Relaxed surfaces of Y3Fe4NaSn12 (Pm-3n)

Miller indices refer to the conventional cell with roughly a = 9.7 Å. A slab's termination, or an adsorbate's site, needn't be the most stable one. Unless it was free, the lattice is the bulk crystal's, which may come from another functional.

A (110) slab (16 Fe, 4 Na, 48 Sn and 12 Y atoms), relaxed in r2SCAN:
80
Lattice="9.6517 0 0 0 13.6495 0 0 0 28.9495" pbc="T T F"
Na 4.829 0.224 7.503
Fe 2.42 3.4 8.015
Fe 7.226 3.392 8.015
Sn 1.658 0.932 8.583
Sn 7.995 0.928 8.582
Sn 9.649 3.721 8.615
Sn 3.076 5.92 8.587
Sn 6.577 5.915 8.588
Sn 4.823 3.255 8.78
Sn 3.347 11.499 9.724
Sn 6.307 11.5 9.72
Y 4.826 8.503 9.769
Y 0.001 11.937 9.777
Sn 1.551 9.063 9.936
Sn 8.101 9.065 9.937
Sn 4.826 0.946 10.712
Sn 0.001 5.919 10.656
Y 2.366 3.421 10.948
Y 7.285 3.419 10.948
Fe 2.446 6.88 11.045
Fe 7.207 6.879 11.044
Fe 2.37 13.57 11.024
Fe 7.282 13.57 11.024
Sn 4.826 5.693 11.143
Sn 0 1.097 11.174
Sn 1.622 11.398 12.386
Sn 8.029 11.397 12.385
Sn 3.3 8.861 12.558
Sn 6.353 8.86 12.559
Y 0.001 8.485 12.916
Y 4.827 12.005 12.884
Sn 3.102 1.112 13.279
Sn 6.549 1.111 13.28
Sn 1.719 5.711 13.304
Sn 7.933 5.711 13.304
Sn 0 3.182 13.369
Sn 4.826 3.676 13.377
Na 0 13.542 14.32
Fe 2.412 3.402 14.369
Fe 7.24 3.402 14.369
Na 4.826 6.718 14.63
Fe 2.414 10.227 14.58
Fe 7.237 10.227 14.58
Sn 4.826 10.007 15.581
Sn 0 10.501 15.573
Sn 3.107 12.536 15.645
Sn 6.545 12.536 15.646
Sn 1.724 7.937 15.67
Sn 7.928 7.936 15.67
Y 4.825 1.66 16.034
Y -0.001 5.18 16.065
Sn 1.526 2.037 16.391
Sn 8.125 2.035 16.391
Sn 3.204 4.574 16.563
Sn 6.448 4.573 16.565
Sn 4.826 7.922 17.776
Sn 0 12.517 17.806
Fe 2.38 0.055 17.904
Fe 7.271 0.054 17.905
Fe 2.456 6.745 17.925
Fe 7.195 6.745 17.925
Y 2.46 10.246 18.001
Y 7.193 10.243 18.002
Sn 0 7.771 18.238
Sn 4.825 12.744 18.293
Sn 3.275 2.239 19.014
Sn 6.377 2.24 19.012
Y 0 1.678 19.18
Sn 1.479 4.674 19.225
Sn 8.171 4.675 19.229
Y 4.824 5.112 19.172
Sn 0.003 10.08 20.17
Sn 4.829 10.546 20.334
Sn 3.168 7.757 20.366
Sn 6.482 7.752 20.367
Sn 1.75 12.744 20.363
Sn 7.901 12.74 20.362
Fe 2.405 10.224 20.934
Fe 7.251 10.217 20.934
Na 9.649 7.048 21.447

A (110) slab (16 Fe, 4 Na, 48 Sn and 12 Y atoms), relaxed in r2SCAN with the first 34 atoms held:
80
Lattice="9.6517 0 0 0 13.6495 0 0 0 28.3284" pbc="T T F"
Sn 4.826 1.059 11.964
Sn 0 5.766 11.964
Fe 2.413 0 12.147
Fe 7.239 0 12.147
Y 2.413 3.412 12.147
Y 7.239 3.412 12.147
Fe 2.413 6.825 12.147
Fe 7.239 6.825 12.147
Sn 0 1.059 12.331
Sn 4.826 5.766 12.331
Sn 3.291 8.968 13.416
Sn 6.36 8.968 13.416
Sn 1.535 11.506 13.416
Sn 8.117 11.506 13.416
Y 0 8.531 13.854
Y 4.826 11.943 13.854
Sn 3.032 1.085 14.475
Sn 6.62 1.085 14.475
Sn 0 3.229 14.501
Sn 4.826 3.596 14.501
Sn 1.794 5.74 14.475
Sn 7.857 5.74 14.475
Na 0 0 15.56
Fe 2.413 3.412 15.56
Fe 7.239 3.412 15.56
Na 4.826 6.825 15.56
Fe 2.413 10.237 15.56
Fe 7.239 10.237 15.56
Sn 1.794 7.91 16.645
Sn 7.857 7.91 16.645
Sn 4.826 10.054 16.618
Sn 0 10.421 16.618
Sn 3.032 12.564 16.645
Sn 6.62 12.564 16.645
Sn 3.246 7.939 7.482
Sn 6.405 7.939 7.482
Sn 1.579 12.536 7.482
Sn 8.072 12.536 7.482
Sn 0 10.002 7.771
Sn 4.826 10.472 7.771
Na 4.826 0.281 7.937
Na 0 6.544 7.937
Fe 2.413 10.237 8.78
Fe 7.239 10.237 8.78
Fe 2.413 3.412 9.089
Fe 7.239 3.412 9.089
Sn 1.83 0.888 9.729
Sn 7.821 0.888 9.729
Sn 2.995 5.937 9.729
Sn 6.656 5.937 9.729
Sn 4.826 3.328 9.863
Sn 0 3.497 9.863
Y 4.826 8.605 10.556
Y 0 11.87 10.556
Sn 1.516 8.913 10.857
Sn 8.136 8.913 10.857
Sn 3.31 11.561 10.857
Sn 6.341 11.561 10.857
Y 4.826 1.638 17.235
Y 0 5.187 17.235
Sn 1.579 2.13 17.595
Sn 8.072 2.13 17.596
Sn 3.246 4.695 17.595
Sn 6.406 4.695 17.596
Y 2.413 10.237 18.801
Y 7.239 10.237 18.801
Fe 2.473 6.842 18.956
Fe 7.179 6.842 18.956
Fe 2.353 13.632 18.956
Fe 7.299 13.632 18.956
Sn 0 7.965 19.309
Sn 4.826 8.031 19.297
Sn 0 12.443 19.297
Sn 4.826 12.509 19.309
Y 0 1.854 20.189
Sn 3.279 2.099 20.226
Sn 6.373 2.098 20.226
Sn 1.547 4.726 20.226
Sn 8.104 4.726 20.226
Y 4.826 4.971 20.189

A (100) slab (16 Fe, 4 Na, 48 Sn and 12 Y atoms), relaxed in r2SCAN with the first 40 atoms held:
80
Lattice="9.6517 0 0 0 9.6517 0 0 0 33.0688" pbc="T T F"
Na 0 0 12.476
Y 4.826 2.413 12.476
Sn 1.535 3.032 12.476
Sn 8.117 3.032 12.476
Sn 1.535 6.62 12.476
Sn 8.117 6.62 12.476
Y 4.826 7.239 12.476
Sn 3.032 0 14.01
Sn 6.62 0 14.01
Sn 3.291 4.826 14.27
Sn 6.36 4.826 14.27
Fe 2.413 2.413 14.889
Fe 7.239 2.413 14.889
Y 0 4.826 14.889
Fe 2.413 7.239 14.889
Fe 7.239 7.239 14.889
Sn 0 1.535 15.507
Sn 0 8.117 15.507
Sn 4.826 1.794 15.767
Sn 4.826 7.857 15.767
Y 2.413 0 17.302
Y 7.239 0 17.302
Sn 1.794 3.291 17.302
Sn 7.857 3.291 17.302
Na 4.826 4.826 17.302
Sn 1.794 6.36 17.302
Sn 7.857 6.36 17.302
Sn 4.826 1.794 18.836
Sn 4.826 7.857 18.836
Sn 0 1.535 19.096
Sn 0 8.117 19.096
Fe 2.413 2.413 19.715
Fe 7.239 2.413 19.715
Y 0 4.826 19.715
Fe 2.413 7.239 19.715
Fe 7.239 7.239 19.715
Sn 3.291 4.826 20.333
Sn 6.36 4.826 20.333
Sn 3.032 0 20.593
Sn 6.62 0 20.593
Na 4.826 4.826 7.26
Sn 1.602 3.244 7.569
Sn 8.049 3.243 7.569
Sn 1.603 6.409 7.569
Sn 8.049 6.408 7.569
Y 2.334 0 8.037
Y 7.318 0 8.037
Sn 4.826 1.839 8.966
Sn 4.826 7.812 8.966
Sn 0 1.596 9.49
Sn 0 8.055 9.49
Fe 2.445 2.379 10.068
Fe 7.206 2.38 10.068
Fe 2.446 7.272 10.068
Fe 7.206 7.272 10.068
Y 0 4.826 10.165
Sn 3.311 4.826 10.513
Sn 6.341 4.826 10.513
Sn 3.215 0 10.993
Sn 6.437 0 10.993
Sn 1.547 3.048 22.087
Sn 8.104 3.049 22.086
Sn 1.547 6.603 22.086
Sn 8.104 6.603 22.087
Na 0 0 22.212
Y 4.825 2.471 22.194
Y 4.827 7.18 22.194
Sn 3.168 0 23.754
Sn 6.484 0 23.754
Y 0 4.826 24.246
Sn 3.317 4.825 24.16
Sn 6.335 4.826 24.16
Fe 2.414 2.391 24.444
Fe 7.238 2.392 24.443
Fe 2.413 7.259 24.443
Fe 7.238 7.26 24.444
Sn 0 1.561 25.106
Sn 0 8.091 25.106
Sn 4.826 1.867 25.584
Sn 4.826 7.785 25.584

A (111) slab (16 Fe, 4 Na, 48 Sn and 12 Y atoms, net moment 0.2 μB), relaxed in r2SCAN with the first 33 atoms held:
80
Lattice="13.6495 0 0 6.8248 11.8208 0 0 0 26.7446" pbc="T T F"
Sn 15.793 5.39 11.45
Sn 10.421 7.269 11.45
Sn 14.735 10.982 11.45
Y 5.119 0.985 11.979
Fe 6.825 3.94 11.979
Y 10.237 3.94 11.979
Fe 13.65 3.94 11.979
Y 5.119 6.895 11.979
Fe 10.237 9.851 11.979
Fe 17.062 9.851 11.979
Sn 10.421 0.611 12.508
Sn 2.144 2.491 12.508
Sn 7.91 8.719 12.508
Sn 12.591 6.016 13.222
Sn 15.793 7.896 13.222
Sn 12.564 9.729 13.222
Na 0 0 13.372
Sn 7.91 2.091 13.522
Sn 4.681 3.925 13.522
Sn 7.883 5.804 13.522
Sn 12.564 3.102 14.237
Sn 18.331 9.33 14.237
Sn 10.054 11.21 14.237
Fe 3.412 1.97 14.765
Fe 10.237 1.97 14.765
Y 15.356 4.925 14.765
Fe 6.825 7.881 14.765
Y 10.237 7.881 14.765
Fe 13.65 7.881 14.765
Y 15.356 10.836 14.765
Sn 5.74 0.838 15.294
Sn 10.054 4.551 15.294
Sn 4.681 6.431 15.294
Sn 12.895 1.874 7.488
Sn 19.229 10.23 7.488
Sn 8.825 11.538 7.488
Sn 4.449 1.32 8.581
Sn 10.282 3.193 8.581
Sn 5.744 7.308 8.581
Na 13.65 7.881 8.685
Fe 0 0 9.228
Y 10.343 0.134 9.429
Y 1.769 2.797 9.429
Y 8.362 8.89 9.429
Fe 6.575 0.09 9.47
Fe 10.284 5.649 9.47
Fe 3.615 6.082 9.47
Sn 12.832 4.877 9.554
Sn 16.66 8.675 9.554
Sn 11.457 10.09 9.554
Sn 7.916 2.182 10.315
Sn 4.757 3.875 10.315
Sn 7.802 5.764 10.315
Sn 12.53 2.028 10.587
Sn 19.278 9.837 10.587
Sn 9.141 11.776 10.587
Sn 11.361 0.045 16.133
Sn 1.183 1.96 16.133
Sn 7.93 9.816 16.133
Sn 12.673 6.019 16.39
Sn 15.75 7.966 16.39
Sn 12.526 9.657 16.39
Sn 9.042 1.683 17.23
Sn 3.761 3.149 17.23
Sn 7.671 6.989 17.23
Y 12.099 2.921 17.323
Fe 16.832 5.759 17.276
Fe 10.221 6.185 17.276
Y 18.72 9.018 17.323
Y 10.129 11.703 17.323
Fe 13.896 11.698 17.276
Fe 0 0 17.527
Na 6.825 3.94 17.88
Sn 14.699 4.55 18.203
Sn 10.241 8.637 18.203
Sn 16.009 10.454 18.203
Na 13.65 7.881 19.048
Sn 11.627 0.262 19.246
Sn 1.238 1.621 19.246
Sn 7.609 9.938 19.246
